Relaxed structures from a DFT study of Cl substituting for Cu at the coincidence interface of Al-terminated θ-CuAl2(001) with two sheets of graphene

They can include metastable forms and reference structures, such as a clean host or a free molecule. Learned potentials proposed many of the starting structures, and made any amorphous part.

A periodic cell (64 Al, 1 Cl and 31 Cu atoms), relaxed in r2SCAN+rVV10:
96
Lattice="11.9776 0 0 0 11.9776 0 0 0 9.5793" pbc="T T T"
Cu 5.891 0.074 1.163
Cl 11.879 2.917 1.161
Cu 3.006 3.091 1.171
Cu 8.776 3.091 1.157
Cu 5.891 6.106 1.164
Cu 11.882 6.166 1.166
Cu 2.893 9.095 1.162
Cu 8.885 9.09 1.168
Al 3.933 1.022 2.37
Al 1.325 1.65 2.44
Al 6.82 2.109 2.386
Al 4.974 4.057 2.388
Al 10.523 4.449 2.421
Al 2.015 5.191 2.437
Al 7.878 5.167 2.356
Al 3.878 7.074 2.371
Al 9.826 7.104 2.365
Al 6.839 8.136 2.366
Al 0.859 8.159 2.381
Al 4.94 10.024 2.365
Al 10.923 10.068 2.359
Al 7.866 11.049 2.386
Al 1.913 11.057 2.351
Al 9.723 0.932 2.461
Cu 11.861 0.076 3.503
Cu 5.885 0.079 3.58
Cu 2.907 3.089 3.57
Cu 8.874 3.081 3.556
Cu 5.894 6.096 3.571
Cu 11.893 6.084 3.565
Cu 2.903 9.081 3.568
Cu 8.881 9.066 3.577
Al 10.948 2.125 4.726
Al 0.847 10.036 4.747
Al 9.857 11.096 4.746
Al 7.927 1.035 4.75
Al 4.953 2.141 4.771
Al 0.844 4.018 4.771
Al 6.842 4.051 4.756
Al 3.863 5.125 4.758
Al 1.944 7.05 4.756
Al 7.907 7.063 4.77
Al 4.938 8.129 4.756
Al 10.934 8.134 4.761
Al 6.835 10.013 4.772
Al 3.862 11.1 4.75
Al 1.972 1.005 4.909
Al 9.798 5.173 4.88
Cu 8.874 3.088 5.943
Cu 2.898 9.084 5.95
Cu 5.893 0.085 5.955
Cu 11.88 0.074 5.952
Cu 2.909 3.085 5.963
Cu 5.891 6.091 5.953
Cu 11.882 6.093 5.955
Cu 8.884 9.08 5.959
Al 9.809 1.006 6.996
Al 1.992 5.174 7.028
Al 6.834 2.14 7.137
Al 10.941 4.019 7.142
Al 3.874 7.064 7.139
Al 0.85 8.134 7.148
Al 4.948 10.014 7.134
Al 3.856 1.034 7.157
Al 0.833 2.125 7.181
Al 4.941 4.05 7.15
Al 7.919 5.125 7.152
Al 9.838 7.047 7.152
Al 6.845 8.126 7.151
Al 10.932 10.038 7.161
Al 1.921 11.097 7.164
Al 7.928 11.105 7.154
Cu 5.896 0.079 8.327
Cu 8.877 3.09 8.338
Cu 5.889 6.095 8.337
Cu 11.87 6.086 8.344
Cu 2.901 9.067 8.332
Cu 8.879 9.081 8.34
Cu 11.897 0.076 8.402
Cu 2.911 3.081 8.351
Al 2.05 0.935 9.442
Al 7.851 1.022 9.54
Al 10.457 1.648 9.467
Al 4.966 2.114 9.524
Al 6.811 4.062 9.52
Al 1.26 4.447 9.486
Al 3.908 5.162 9.544
Al 9.77 5.192 9.47
Al 1.962 7.103 9.546
Al 7.904 7.07 9.536
Al 4.939 8.134 9.543
Al 10.922 8.158 9.528
Al 6.838 10.02 9.543
Al 0.855 10.067 9.546
Al 3.917 11.051 9.522
Al 9.871 11.055 9.561

A periodic cell (64 Al, 1 Cl and 31 Cu atoms), relaxed in r2SCAN+rVV10:
96
Lattice="11.9776 0 0 0 11.9776 0 0 0 9.5793" pbc="T T T"
Al 8.079 0.898 0
Al 5.036 2.013 0.011
Al 1.02 4.035 0.029
Al 3.938 4.999 0.007
Al 0.975 9.915 -0.001
Al 4.027 10.892 0.001
Cl 11.816 0.886 1.231
Cu 2.957 2.935 1.218
Cu 8.976 2.971 1.162
Cu 5.973 5.949 1.191
Cu 11.972 6.044 1.188
Cu 3.014 8.918 1.205
Cu 8.951 8.914 1.175
Cu 5.984 11.95 1.194
Al 3.887 0.892 2.39
Al 6.92 2.021 2.378
Al 5.032 3.921 2.389
Al 10.951 4.039 2.359
Al 2.049 5.042 2.43
Al 8.016 5.013 2.37
Al 3.966 6.906 2.405
Al 9.928 6.921 2.38
Al 0.973 8.023 2.409
Al 6.916 7.982 2.39
Al 5.026 9.902 2.415
Al 10.998 9.879 2.397
Al 2.035 10.89 2.439
Al 7.958 10.899 2.377
Al 9.688 0.869 2.563
Al 0.971 2.338 2.675
Cu 3.063 2.99 3.634
Cu 8.975 2.987 3.568
Cu 5.987 5.953 3.587
Cu 11.975 5.988 3.589
Cu 3.014 8.919 3.615
Cu 8.95 8.929 3.579
Cu 5.961 11.948 3.587
Cu 11.973 11.894 3.598
Al 2.027 0.896 4.787
Al 7.99 0.926 4.81
Al 5.04 2.002 4.8
Al 11.032 2.011 4.78
Al 6.927 3.915 4.774
Al 3.957 5.009 4.807
Al 9.918 5.035 4.754
Al 2.049 6.908 4.8
Al 8.009 6.903 4.769
Al 5.036 7.981 4.8
Al 11.01 8.032 4.766
Al 0.957 9.89 4.81
Al 6.918 9.888 4.791
Al 3.924 10.989 4.793
Al 9.914 10.991 4.765
Al 0.969 3.992 4.857
Cu 2.974 2.956 6.008
Cu 8.979 2.963 5.953
Cu 5.98 5.941 5.981
Cu 11.975 6.013 5.977
Cu 3.006 8.936 5.999
Cu 8.962 8.935 5.96
Cu 5.978 11.928 5.985
Cu 11.969 11.938 5.985
Al 10.989 4 7.078
Al 3.965 0.919 7.168
Al 9.93 0.892 7.172
Al 0.924 2.012 7.191
Al 6.92 2.001 7.171
Al 5.031 3.914 7.189
Al 2.047 5.029 7.199
Al 8.005 5.014 7.159
Al 3.948 6.902 7.192
Al 9.917 6.904 7.156
Al 0.953 8.037 7.197
Al 6.931 7.976 7.161
Al 5.053 9.884 7.17
Al 11.011 9.896 7.152
Al 2.051 10.985 7.183
Al 8.036 10.982 7.163
Cu 8.896 2.987 8.33
Cu 8.952 8.908 8.341
Cu 2.995 2.98 8.388
Cu 5.969 5.955 8.375
Cu 11.969 5.987 8.366
Cu 3.01 8.937 8.382
Cu 0.011 11.917 8.382
Cu 6.014 11.948 8.38
Al 11.006 2.379 9.243
Al 2.244 0.844 9.414
Al 9.917 5.045 9.528
Al 11.01 8.036 9.545
Al 6.936 9.895 9.549
Al 9.912 10.873 9.501
Al 6.913 3.924 9.571
Al 2.038 6.923 9.575
Al 7.992 6.899 9.555
Al 5.043 7.984 9.574

A periodic cell (64 Al, 1 Cl and 31 Cu atoms), relaxed in r2SCAN+rVV10:
96
Lattice="11.9776 0 0 0 11.9776 0 0 0 9.5793" pbc="T T T"
Al 5.044 2.003 0.005
Al 0.998 4.007 0.032
Al 3.944 4.996 0.013
Al 2.026 6.9 0.012
Al 5.038 7.96 0.003
Al 3.992 10.879 0.02
Cl 0.212 0.847 1.174
Cu 9.007 2.907 1.167
Cu 2.993 2.96 1.224
Cu 5.987 5.929 1.198
Cu 11.962 6.019 1.204
Cu 2.999 8.894 1.217
Cu 8.939 8.896 1.187
Cu 5.975 11.927 1.192
Al 3.881 0.876 2.383
Al 6.929 1.986 2.371
Al 5.052 3.901 2.394
Al 10.934 4.014 2.36
Al 2.042 5.028 2.44
Al 8.02 4.974 2.377
Al 3.968 6.883 2.417
Al 9.917 6.9 2.397
Al 0.946 8.014 2.425
Al 6.913 7.963 2.399
Al 5.019 9.876 2.419
Al 10.974 9.898 2.386
Al 7.926 10.87 2.394
Al 9.711 0.818 2.542
Al 2.054 10.852 2.475
Al 0.952 2.376 2.722
Cu 3.064 2.965 3.633
Cu 8.961 2.957 3.576
Cu 5.988 5.933 3.595
Cu 11.966 5.967 3.604
Cu 3.006 8.884 3.631
Cu 8.946 8.913 3.59
Cu 5.939 11.926 3.587
Cu 11.942 11.895 3.58
Al 2.027 0.872 4.79
Al 7.991 0.9 4.793
Al 5.039 1.981 4.798
Al 11.031 1.995 4.773
Al 6.923 3.892 4.777
Al 3.955 4.988 4.811
Al 9.917 5.002 4.768
Al 2.038 6.882 4.816
Al 8.009 6.881 4.781
Al 5.03 7.957 4.81
Al 11.004 8.014 4.778
Al 0.944 9.878 4.813
Al 6.906 9.861 4.799
Al 3.924 10.959 4.807
Al 9.905 10.962 4.786
Al 0.965 3.982 4.891
Cu 2.974 2.939 6.011
Cu 8.979 2.937 5.956
Cu 5.977 5.92 5.988
Cu 11.96 5.99 5.995
Cu 2.994 8.915 6.012
Cu 8.952 8.913 5.973
Cu 5.984 11.906 5.983
Cu 11.964 11.917 5.975
Al 3.968 0.905 7.149
Al 10.988 3.962 7.114
Al 9.926 0.873 7.173
Al 0.922 1.986 7.186
Al 6.918 1.979 7.169
Al 5.027 3.895 7.193
Al 2.043 5.016 7.214
Al 8.003 4.992 7.162
Al 3.947 6.879 7.203
Al 9.906 6.884 7.172
Al 0.947 8.008 7.209
Al 6.925 7.957 7.172
Al 5.038 9.867 7.181
Al 10.999 9.864 7.157
Al 2.044 10.972 7.204
Al 8.034 10.968 7.176
Cu 8.898 2.968 8.329
Cu 2.983 2.97 8.396
Cu 5.972 5.932 8.383
Cu 11.959 5.961 8.382
Cu 3.007 8.909 8.392
Cu 8.945 8.899 8.357
Cu 5.99 11.926 8.38
Cu 11.956 11.874 8.363
Al 10.986 2.281 9.3
Al 2.272 0.855 9.392
Al 9.911 5.013 9.538
Al 9.924 10.873 9.533
Al 8.066 0.875 9.571
Al 6.933 3.901 9.575
Al 7.996 6.878 9.567
Al 10.982 7.997 9.562
Al 0.951 9.848 9.562
Al 6.928 9.876 9.555

A periodic cell (64 Al and 32 Cu atoms), relaxed in r2SCAN+rVV10:
96
Lattice="11.9776 0 0 0 11.9776 0 0 0 9.5793" pbc="T T T"
Al 2.028 0.905 0.001
Al 8.017 0.905 0.001
Al 5.023 1.994 0.001
Al 11.012 1.994 0.001
Al 0.94 3.899 0
Al 6.929 3.899 0
Al 3.935 4.987 0
Al 9.924 4.987 0
Al 2.028 6.894 0.001
Al 8.017 6.894 0
Al 5.023 7.983 0.001
Al 11.012 7.983 0.001
Al 0.94 9.887 0
Al 6.929 9.887 0
Al 3.935 10.976 0.001
Al 9.924 10.976 0
Cu 2.981 2.947 1.198
Cu 8.97 2.947 1.198
Cu 5.977 5.94 1.198
Cu 11.966 5.94 1.198
Cu 2.981 8.935 1.198
Cu 8.97 8.935 1.198
Cu 5.977 11.929 1.198
Cu 11.966 11.929 1.198
Al 3.934 0.904 2.395
Al 9.923 0.904 2.395
Al 0.941 1.993 2.396
Al 6.93 1.993 2.395
Al 5.022 3.899 2.396
Al 11.011 3.9 2.396
Al 2.029 4.988 2.396
Al 8.018 4.988 2.396
Al 3.934 6.893 2.395
Al 9.923 6.893 2.395
Al 0.941 7.982 2.395
Al 6.93 7.982 2.395
Al 5.022 9.888 2.396
Al 11.011 9.888 2.395
Al 2.029 10.977 2.396
Al 8.018 10.977 2.396
Cu 2.982 2.946 3.593
Cu 8.971 2.946 3.593
Cu 5.975 5.941 3.593
Cu 11.964 5.941 3.593
Cu 2.982 8.935 3.593
Cu 8.971 8.935 3.592
Cu 5.975 11.93 3.593
Cu 11.964 11.93 3.593
Al 2.028 0.905 4.791
Al 8.017 0.905 4.79
Al 5.023 1.994 4.791
Al 11.012 1.994 4.791
Al 0.94 3.899 4.79
Al 6.929 3.899 4.79
Al 3.935 4.987 4.79
Al 9.924 4.987 4.79
Al 2.028 6.894 4.79
Al 8.017 6.894 4.79
Al 5.023 7.983 4.791
Al 11.012 7.983 4.791
Al 0.94 9.887 4.79
Al 6.929 9.887 4.79
Al 3.935 10.976 4.79
Al 9.924 10.976 4.79
Cu 2.981 2.947 5.988
Cu 8.97 2.947 5.988
Cu 5.977 5.94 5.987
Cu 11.966 5.94 5.988
Cu 2.981 8.935 5.988
Cu 8.97 8.935 5.987
Cu 5.977 11.929 5.988
Cu 11.966 11.929 5.988
Al 3.934 0.904 7.185
Al 9.923 0.904 7.184
Al 0.941 1.993 7.185
Al 6.93 1.993 7.185
Al 5.022 3.899 7.185
Al 11.011 3.9 7.185
Al 2.029 4.988 7.186
Al 8.018 4.988 7.186
Al 3.934 6.893 7.184
Al 9.923 6.893 7.184
Al 0.941 7.982 7.185
Al 6.93 7.982 7.185
Al 5.022 9.888 7.185
Al 11.011 9.888 7.185
Al 2.029 10.977 7.186
Al 8.018 10.977 7.186
Cu 2.982 2.946 8.383
Cu 8.971 2.946 8.382
Cu 5.975 5.941 8.382
Cu 11.964 5.941 8.383
Cu 2.982 8.935 8.383
Cu 8.971 8.935 8.382
Cu 5.975 11.93 8.383
Cu 11.964 11.93 8.383

A periodic cell (60 Al, 80 C, 1 Cl and 29 Cu atoms), relaxed in r2SCAN+rVV10 with the first 58 atoms held:
170
Lattice="5.9905 5.9905 0 -11.981 5.9905 0 -0.4196 -0.4196 19.7198" pbc="T T T"
C -1.664 1.918 14.944
C -3.055 2.309 14.935
C 0.729 2.502 14.941
C -0.66 2.914 14.92
C -5.859 3.106 14.927
C -7.25 3.51 14.918
C -1.061 4.307 14.917
C -2.451 4.716 14.936
C -7.655 4.902 14.927
C -9.041 5.315 14.938
C -0.06 5.302 14.94
C -5.254 5.507 14.93
C 3.722 5.499 14.941
C 2.335 5.91 14.925
C -2.864 6.102 14.932
C -4.254 6.506 14.918
C -9.45 6.704 14.92
C -10.842 7.105 14.925
C 1.934 7.302 14.92
C -8.452 7.706 14.935
C 0.545 7.71 14.938
C -4.659 7.897 14.932
C -6.044 8.309 14.936
C -2.257 8.504 14.942
C -8.843 9.097 14.944
C -6.454 9.7 14.917
C -7.846 10.1 14.92
C -5.459 10.701 14.94
C -1.261 0.516 14.996
C 1.737 3.51 14.996
C -3.456 3.708 14.985
C -4.858 4.113 14.963
C 1.332 4.911 14.953
C -6.648 5.902 14.963
C -11.84 6.102 14.953
C -0.46 6.701 14.998
C -1.862 7.109 14.981
C -7.053 7.305 14.985
C -3.652 8.898 14.981
C -4.059 10.301 14.998
Cu -1.098 0.675 17.244
Cu 1.895 3.673 17.244
Cu -3.961 3.789 17.232
Cu -6.971 6.799 17.232
Cu -0.973 6.787 17.231
Cu -3.974 9.788 17.231
Al -3.086 1.701 18.49
Al -6.033 2.825 18.484
Al -0.11 2.755 18.494
Al -7.935 4.728 18.484
Al -1.942 4.727 18.487
Al 3.975 4.66 18.494
Al -10.982 5.792 18.486
Al -4.933 5.828 18.483
Al 1.022 5.769 18.486
Al -9.06 7.675 18.49
Al -3.03 7.73 18.478
Al -6.034 8.819 18.487
Al 1.417 2.11 1.106
Al -1.542 3.207 1.103
Al -5.626 5.133 1.072
Al 0.34 5.109 1.088
Al -8.641 6.236 1.088
Al -2.641 6.228 1.083
Al 3.338 6.2 1.11
Al -4.532 8.13 1.083
Al 1.465 8.118 1.083
Al -7.54 9.221 1.085
Al -1.536 9.228 1.088
Al -5.647 11.109 1.11
Cu -0.613 1.162 2.326
Cu -3.58 4.173 2.268
Cu 2.386 4.158 2.273
Cu -6.584 7.178 2.256
Cu -0.595 7.17 2.251
Cu -3.59 10.175 2.279
Al -5.629 3.228 3.416
Al -7.537 5.13 3.433
Al -1.557 5.131 3.447
Al -4.54 6.201 3.431
Al 1.445 6.219 3.436
Al -8.637 8.108 3.446
Al -2.64 8.141 3.436
Al -5.634 9.224 3.448
Al -2.619 2.136 3.491
Al 0.347 3.186 3.483
Al 4.418 5.146 3.505
Al -10.575 6.2 3.496
Cu 2.384 4.173 4.649
Cu -6.544 7.165 4.618
Cu -0.625 7.19 4.612
Cu -3.599 4.17 4.661
Cu -3.601 10.165 4.671
Cu -0.611 1.175 4.797
Al 0.304 5.128 5.721
Al 1.403 8.097 5.726
Al 1.474 2.073 5.78
Al -5.646 5.125 5.791
Al -8.548 6.206 5.761
Al -2.641 6.202 5.793
Al -4.517 8.126 5.815
Al -7.542 9.19 5.752
Al -1.549 9.222 5.795
Al -1.614 3.169 5.891
Al 3.329 6.208 5.864
Al -5.642 11.148 5.885
Cu 2.296 4.055 7.059
Cu -3.631 4.154 7.112
Cu -6.521 7.185 7.058
Cu -0.602 7.156 7.052
Cu -3.59 10.182 7.136
Al -3.14 1.957 8.026
Al -5.738 3.264 8.039
Al 0.195 3.422 7.991
Al 4.297 4.919 8.045
Al -7.487 5.162 8.093
Al -4.473 6.246 8.062
Al -10.092 6.335 8.068
Al -2.643 8.103 8.076
Al -5.67 9.283 8.058
Al -1.656 5.218 8.153
Al 1.231 5.967 8.203
Al -8.409 8.233 8.192
Cl -0.105 1.304 8.923
C -4.252 6.599 11.649
C -5.644 7.003 11.649
C 0.54 7.798 11.647
C -0.852 8.202 11.649
C -6.049 8.396 11.649
C -2.648 1.012 11.702
C 2.142 2.21 11.709
C -3.053 2.405 11.68
C -4.447 2.81 11.653
C -0.658 3.003 11.735
C -2.05 3.408 11.69
C -7.247 3.604 11.658
C 1.738 3.603 11.692
C -8.639 4.009 11.662
C 0.345 4.007 11.697
C -4.851 4.203 11.654
C 4.135 4.204 11.676
C -6.244 4.607 11.66
C 2.742 4.607 11.676
C -2.455 4.801 11.659
C -3.848 5.206 11.651
C 5.138 5.208 11.705
C -9.043 5.402 11.677
C -0.058 5.4 11.667
C -10.437 5.807 11.707
C -1.451 5.805 11.655
C -6.647 6 11.66
C 2.339 5.999 11.672
C -8.04 6.404 11.673
C 0.945 6.403 11.652
C -1.856 7.199 11.652
C -3.248 7.603 11.654
C -8.445 7.797 11.677
C -7.442 8.801 11.662
C -3.652 8.996 11.657
C -5.045 9.401 11.654
C -5.45 10.794 11.688
C -1.257 0.61 11.752
C 1.139 1.209 11.757
C -0.254 1.613 11.787
Cu -1.044 0.73 19.627
Cu 1.952 3.728 19.609
Cu -3.993 3.765 19.595
Cu -6.998 6.764 19.594
Cu -1.004 6.761 19.594
Cu -3.998 9.758 19.603

A periodic cell (60 Al, 80 C, 1 Cl and 29 Cu atoms), relaxed in r2SCAN+rVV10 with the first 58 atoms held:
170
Lattice="5.9905 5.9905 0 -11.981 5.9905 0 -0.4196 -0.4196 19.7198" pbc="T T T"
C -1.664 1.918 14.944
C -3.055 2.309 14.935
C 0.729 2.502 14.941
C -0.66 2.914 14.92
C -5.859 3.106 14.927
C -7.25 3.51 14.918
C -1.061 4.307 14.917
C -2.451 4.716 14.936
C -7.655 4.902 14.927
C -9.041 5.315 14.938
C -0.06 5.302 14.94
C -5.254 5.507 14.93
C 3.722 5.499 14.941
C 2.335 5.91 14.925
C -2.864 6.102 14.932
C -4.254 6.506 14.918
C -9.45 6.704 14.92
C -10.842 7.105 14.925
C 1.934 7.302 14.92
C -8.452 7.706 14.935
C 0.545 7.71 14.938
C -4.659 7.897 14.932
C -6.044 8.309 14.936
C -2.257 8.504 14.942
C -8.843 9.097 14.944
C -6.454 9.7 14.917
C -7.846 10.1 14.92
C -5.459 10.701 14.94
C -1.261 0.516 14.996
C 1.737 3.51 14.996
C -3.456 3.708 14.985
C -4.858 4.113 14.963
C 1.332 4.911 14.953
C -6.648 5.902 14.963
C -11.84 6.102 14.953
C -0.46 6.701 14.998
C -1.862 7.109 14.981
C -7.053 7.305 14.985
C -3.652 8.898 14.981
C -4.059 10.301 14.998
Cu -1.098 0.675 17.244
Cu 1.895 3.673 17.244
Cu -3.961 3.789 17.232
Cu -6.971 6.799 17.232
Cu -0.973 6.787 17.231
Cu -3.974 9.788 17.231
Al -3.086 1.701 18.49
Al -6.033 2.825 18.484
Al -0.11 2.755 18.494
Al -7.935 4.728 18.484
Al -1.942 4.727 18.487
Al 3.975 4.66 18.494
Al -10.982 5.792 18.486
Al -4.933 5.828 18.483
Al 1.022 5.769 18.486
Al -9.06 7.675 18.49
Al -3.03 7.73 18.478
Al -6.034 8.819 18.487
Al 1.446 2.105 1.098
Al -1.543 3.215 1.083
Al -5.633 5.133 1.067
Al 0.346 5.125 1.098
Al -8.629 6.22 1.091
Al -2.634 6.234 1.082
Al 3.337 6.208 1.099
Al -4.527 8.129 1.095
Al 1.46 8.117 1.09
Al -7.537 9.216 1.083
Al -1.538 9.23 1.107
Al -5.635 11.103 1.109
Cu -0.598 1.172 2.288
Cu -3.586 4.176 2.251
Cu 2.401 4.167 2.276
Cu -6.582 7.173 2.256
Cu -0.591 7.183 2.278
Cu -3.59 10.167 2.311
Al 0.36 3.215 3.444
Al -1.531 5.13 3.414
Al -4.527 6.221 3.421
Al 1.435 6.221 3.449
Al -8.632 8.124 3.445
Al -2.615 2.127 3.451
Al -5.618 3.21 3.46
Al -7.555 5.125 3.458
Al 4.451 5.131 3.471
Al -10.546 6.186 3.485
Al -2.624 8.146 3.477
Al -5.607 9.207 3.481
Cu -3.555 4.149 4.612
Cu 2.405 4.224 4.641
Cu -6.579 7.159 4.626
Cu -0.584 1.166 4.688
Cu -0.59 7.158 4.678
Cu -3.578 10.153 4.775
Al -5.614 5.085 5.707
Al -2.649 6.173 5.716
Al -8.691 6.261 5.735
Al -4.545 2.136 5.795
Al 1.438 2.234 5.765
Al -1.519 3.222 5.804
Al 0.371 5.133 5.825
Al -4.544 8.087 5.795
Al -7.537 9.202 5.766
Al 3.377 6.253 5.853
Al -1.586 9.137 5.864
Al -5.573 11.107 5.873
Cu -6.718 7.051 7.029
Cu -3.592 4.187 7.055
Cu 2.449 4.26 7.094
Cu -0.54 1.171 7.169
Cu -0.66 7.155 7.159
Al -7.4 4.936 7.896
Al 4.641 5.015 8.028
Al -2.969 7.57 8.001
Al -2.631 2.15 8.095
Al -5.532 3.121 8.148
Al 0.416 3.286 8.111
Al -1.492 5.019 8.052
Al 1.475 6.325 8.079
Al -10.32 6.729 8.057
Al -5.69 8.96 8.056
Al -4.922 5.879 8.287
Al -8.411 8.413 8.262
Cl -9.42 4.746 8.958
C -2.204 3.133 11.647
C -3.597 3.536 11.649
C 0.79 6.128 11.648
C -0.407 1.334 11.676
C -1.8 1.738 11.654
C 0.595 2.338 11.677
C -4.601 2.533 11.654
C -5.995 2.937 11.675
C 0.191 3.731 11.659
C -1.202 4.135 11.653
C -6.4 4.33 11.697
C 2.587 4.33 11.656
C -7.791 4.733 11.737
C 1.194 4.734 11.652
C -4.002 4.929 11.655
C -5.396 5.333 11.671
C 3.59 5.333 11.657
C -1.606 5.528 11.652
C -11.984 5.932 11.703
C -2.999 5.933 11.662
C -8.195 6.127 11.72
C -9.589 6.532 11.729
C -0.603 6.533 11.657
C -5.799 6.727 11.678
C 3.186 6.726 11.653
C -7.193 7.13 11.688
C 1.794 7.131 11.651
C -3.404 7.325 11.689
C -4.796 7.73 11.693
C -9.993 7.924 11.693
C -1.007 7.924 11.68
C -2.401 8.329 11.712
C -7.596 8.525 11.678
C -8.991 8.928 11.674
C -5.2 9.124 11.717
C -6.593 9.527 11.693
C -6.997 10.919 11.682
C -10.592 5.529 11.75
C -2.804 9.721 11.761
C -4.197 10.125 11.769
Cu -1.037 0.731 19.612
Cu 1.951 3.729 19.61
Cu -3.999 3.766 19.592
Cu -6.994 6.765 19.593
Cu -1.004 6.767 19.601
Cu -3.997 9.753 19.615

A periodic cell (60 Al, 80 C and 30 Cu atoms), relaxed in r2SCAN+rVV10 with the first 58 atoms held:
170
Lattice="5.9905 5.9905 0 -11.981 5.9905 0 -0.4196 -0.4196 19.7198" pbc="T T T"
C -1.664 1.918 14.944
C -3.055 2.309 14.935
C 0.729 2.502 14.941
C -0.66 2.914 14.92
C -5.859 3.106 14.927
C -7.25 3.51 14.918
C -1.061 4.307 14.917
C -2.451 4.716 14.936
C -7.655 4.902 14.927
C -9.041 5.315 14.938
C -0.06 5.302 14.94
C -5.254 5.507 14.93
C 3.722 5.499 14.941
C 2.335 5.91 14.925
C -2.864 6.102 14.932
C -4.254 6.506 14.918
C -9.45 6.704 14.92
C -10.842 7.105 14.925
C 1.934 7.302 14.92
C -8.452 7.706 14.935
C 0.545 7.71 14.938
C -4.659 7.897 14.932
C -6.044 8.309 14.936
C -2.257 8.504 14.942
C -8.843 9.097 14.944
C -6.454 9.7 14.917
C -7.846 10.1 14.92
C -5.459 10.701 14.94
C -1.261 0.516 14.996
C 1.737 3.51 14.996
C -3.456 3.708 14.985
C -4.858 4.113 14.963
C 1.332 4.911 14.953
C -6.648 5.902 14.963
C -11.84 6.102 14.953
C -0.46 6.701 14.998
C -1.862 7.109 14.981
C -7.053 7.305 14.985
C -3.652 8.898 14.981
C -4.059 10.301 14.998
Cu -1.098 0.675 17.244
Cu 1.895 3.673 17.244
Cu -3.961 3.789 17.232
Cu -6.971 6.799 17.232
Cu -0.973 6.787 17.231
Cu -3.974 9.788 17.231
Al -3.086 1.701 18.49
Al -6.033 2.825 18.484
Al -0.11 2.755 18.494
Al -7.935 4.728 18.484
Al -1.942 4.727 18.487
Al 3.975 4.66 18.494
Al -10.982 5.792 18.486
Al -4.933 5.828 18.483
Al 1.022 5.769 18.486
Al -9.06 7.675 18.49
Al -3.03 7.73 18.478
Al -6.034 8.819 18.487
Al 1.437 2.11 1.11
Al -1.547 3.216 1.099
Al -5.629 5.135 1.089
Al 0.342 5.121 1.11
Al -8.627 6.228 1.1
Al -2.636 6.23 1.101
Al 3.328 6.206 1.11
Al -4.53 8.125 1.1
Al 1.458 8.125 1.102
Al -7.543 9.212 1.1
Al -1.532 9.226 1.107
Al -5.643 11.104 1.108
Cu -0.608 1.17 2.295
Cu -3.587 4.18 2.287
Cu 2.389 4.164 2.297
Cu -6.582 7.174 2.287
Cu -0.59 7.174 2.291
Cu -3.587 10.17 2.288
Al -2.631 2.144 3.476
Al -5.619 3.212 3.477
Al 0.362 3.204 3.485
Al -7.547 5.143 3.475
Al -1.558 5.143 3.478
Al 4.423 5.134 3.485
Al -10.547 6.206 3.474
Al -4.554 6.208 3.471
Al 1.435 6.203 3.479
Al -8.617 8.134 3.477
Al -2.624 8.136 3.471
Al -5.62 9.203 3.475
Cu -0.597 1.177 4.69
Cu -3.59 4.178 4.683
Cu 2.396 4.173 4.696
Cu -6.586 7.173 4.684
Cu -0.595 7.172 4.687
Cu -3.588 10.165 4.682
Al -4.535 2.129 5.845
Al -1.54 3.229 5.841
Al -5.643 5.123 5.839
Al -8.636 6.224 5.841
Al -2.644 6.225 5.843
Al -4.537 8.117 5.84
Al -7.532 9.218 5.847
Al -1.538 9.22 5.841
Al -5.642 11.108 5.839
Al 1.451 2.126 5.852
Al 0.347 5.124 5.851
Al 3.346 6.223 5.853
Cu -0.593 1.181 7.141
Cu -3.595 4.178 7.132
Cu 2.401 4.178 7.149
Cu -6.589 7.17 7.136
Cu -0.595 7.171 7.139
Cu -3.589 10.162 7.128
Al -2.661 2.116 8.103
Al -5.671 3.257 8.094
Al 0.316 3.263 8.097
Al -7.512 5.098 8.097
Al -1.525 5.101 8.099
Al 4.49 5.09 8.096
Al -10.504 6.233 8.099
Al -4.51 6.252 8.09
Al 1.491 6.267 8.095
Al -8.673 8.082 8.092
Al -2.672 8.093 8.095
Al -5.653 9.237 8.1
C -0.014 0.016 11.617
C -0.418 1.407 11.616
C -1.81 1.812 11.617
C 1.979 2.007 11.622
C 0.586 2.411 11.617
C -4.61 2.607 11.618
C -6.004 3.011 11.617
C 2.981 3.011 11.617
C -2.214 3.206 11.617
C -3.607 3.61 11.617
C 0.181 3.804 11.619
C -1.211 4.208 11.62
C -6.408 4.404 11.623
C 2.577 4.403 11.617
C -7.801 4.808 11.617
C 1.185 4.807 11.617
C -4.012 5.002 11.618
C 4.974 5.002 11.619
C -5.405 5.406 11.62
C 3.58 5.407 11.617
C -10.601 5.602 11.615
C -1.616 5.602 11.615
C -3.009 6.006 11.62
C -8.205 6.201 11.618
C 0.781 6.201 11.616
C -9.598 6.606 11.621
C -0.612 6.606 11.615
C -5.809 6.8 11.618
C 3.177 6.8 11.622
C -7.201 7.204 11.618
C 1.785 7.204 11.621
C -3.413 7.398 11.623
C -4.806 7.802 11.62
C -1.016 7.997 11.615
C -2.41 8.401 11.616
C -7.606 8.597 11.617
C -5.21 9.196 11.614
C -6.603 9.6 11.62
C -2.814 9.795 11.615
C -4.206 10.199 11.615
Cu -1.041 0.731 19.619
Cu 1.951 3.73 19.62
Cu -3.998 3.766 19.607
Cu -6.995 6.763 19.606
Cu -1.005 6.763 19.611
Cu -3.997 9.755 19.61
